Relaxed surfaces of InBiSe2 (R-3m)

Miller indices refer to the conventional cell with roughly a = 4.2 Å, c = 22.1 Å. A slab's termination, or an adsorbate's site, needn't be the most stable one. Unless it was free, the lattice is the bulk crystal's, which may come from another functional.

A (0001) slab (4 Bi, 4 In and 8 Se atoms), relaxed in r2SCAN:
16
Lattice="4.2804 0 0 0 7.4138 0 0 0 28.9446" pbc="T T F"
In 0 0.039 7.431
Se 2.14 6.25 9.136
Se 0 2.416 9.196
Bi 2.14 1.258 10.763
Bi 0 4.952 10.893
Se 2.14 3.761 12.483
Se 0 7.363 12.533
In 2.14 6.222 14.434
In 0 2.427 14.51
Se 2.14 1.286 16.412
Se 0 4.888 16.462
Bi 2.14 3.698 18.052
Bi 0 7.391 18.181
Se 2.14 6.234 19.749
Se 0 2.4 19.808
In 2.14 1.197 21.513

A (0001) slab (2 Bi, 2 In and 4 Se atoms), relaxed in r2SCAN with the first 4 atoms held:
8
Lattice="4.2804 0 0 -2.1402 3.7069 0 0 0 27.0008" pbc="T T F"
Bi 2.14 1.236 10.851
Se 0 0 12.528
In 0 2.471 14.472
Se 2.14 1.236 16.416
In 0 0 7.284
Se 0 2.471 8.966
Bi 0 0 18.28
Se 0 2.471 19.753

A (10-17) slab (14 Bi, 14 In and 28 Se atoms), relaxed in r2SCAN:
56
Lattice="8.5607 0 0 -2.1402 11.2811 0 0 0 31.1184" pbc="T T F"
In 6.423 11.164 7.362
Se -0.082 9.14 8.018
Se 4.359 9.14 8.03
Bi 6.42 7.202 8.617
Bi 2.136 7.006 8.665
Se 0.047 5.116 9.037
Se 4.23 5.123 9.039
In 2.148 2.971 9.54
In 6.404 2.969 9.63
Se -0.021 0.676 10.29
Se 4.298 0.671 10.284
Bi 0.017 10.002 10.711
Bi 4.263 10.014 10.716
Se 2.123 7.912 11.266
Se 6.436 7.908 11.281
In -0.008 5.663 11.965
In 4.286 5.682 11.978
Se 6.417 3.477 12.645
Se 2.143 3.467 12.652
Bi 0.003 1.449 13.249
Bi 4.279 1.46 13.154
Se -0.009 10.708 13.721
Se 4.289 10.713 13.741
In 2.15 8.525 14.397
In 6.411 8.541 14.379
Se 0.003 6.333 15.11
Se 4.277 6.325 15.129
Bi 2.162 4.306 15.539
Bi 6.399 4.308 15.58
Se -0.003 2.281 16.009
Se 4.284 2.289 15.989
In 2.149 0.073 16.74
In 6.411 0.089 16.722
Se 2.131 9.183 17.378
Se 6.43 9.187 17.397
Bi -0.003 7.165 17.87
Bi 4.282 7.154 17.964
Se 2.144 5.137 18.474
Se 6.418 5.147 18.467
In 4.275 2.932 19.14
In 0.008 2.951 19.153
Se 2.125 0.706 19.837
Se 6.438 0.702 19.852
Bi 2.158 9.882 20.402
Bi 6.403 9.893 20.407
Se 0.021 7.938 20.829
Se 4.263 7.943 20.835
In 2.157 5.645 21.488
In 6.412 5.643 21.578
Se -0.047 3.498 22.082
Se 4.331 3.491 22.079
Bi 2.141 1.412 22.502
Bi 6.425 1.608 22.454
Se 2.061 10.755 23.089
Se 6.502 10.755 23.1
In -0.002 8.731 23.757

A (10-14) slab (5 Bi, 5 In and 10 Se atoms), relaxed in r2SCAN:
20
Lattice="4.2804 0 0 0 8.7681 0 0 0 26.8576" pbc="T T F"
In 2.14 2.366 7.261
Se 0 4.804 7.391
Se 0 0.157 7.457
Bi 2.14 6.735 7.533
Bi 0 0.264 10.309
In 0 4.554 10.326
Se 2.14 6.882 10.322
Se 2.14 2.312 10.398
Se 0 0.215 13.32
Bi 2.14 2.294 13.429
In 2.14 6.679 13.429
Se 0 4.374 13.537
In 0 0.035 16.531
Se 2.14 2.277 16.459
Bi 0 4.325 16.549
Se 2.14 6.475 16.535
Bi 2.14 6.622 19.324
Se 0 4.432 19.4
Se 0 8.553 19.466
In 2.14 2.223 19.597

A (1 0 -1 10) slab (7 Bi, 7 In and 14 Se atoms), relaxed in r2SCAN:
28
Lattice="4.2804 0 0 0 14.3224 0 0 0 27.3512" pbc="T T F"
Se 0 2.68 7.303
Bi 2.14 0.995 8.158
In 0 8.175 8.333
Se 0 13.244 9.016
Se 2.14 6.157 9.157
In 2.14 11.298 9.564
Bi 0 4.102 9.828
Se 2.14 2.216 10.684
Se 0 8.972 11.113
In 0 14.227 11.728
Bi 2.14 7.112 11.901
Se 0 5.131 12.596
Se 2.14 12.198 12.686
In 2.14 3.198 13.676
Bi 0 10.359 13.676
Se 2.14 8.52 14.665
Se 0 1.266 14.755
Bi 2.14 13.606 15.45
In 0 6.492 15.623
Se 0 11.747 16.238
Se 2.14 4.18 16.667
Bi 0 2.294 17.523
In 2.14 9.421 17.787
Se 2.14 0.239 18.195
Se 0 7.474 18.335
In 0 12.543 19.018
Bi 2.14 5.401 19.193
Se 0 3.716 20.048
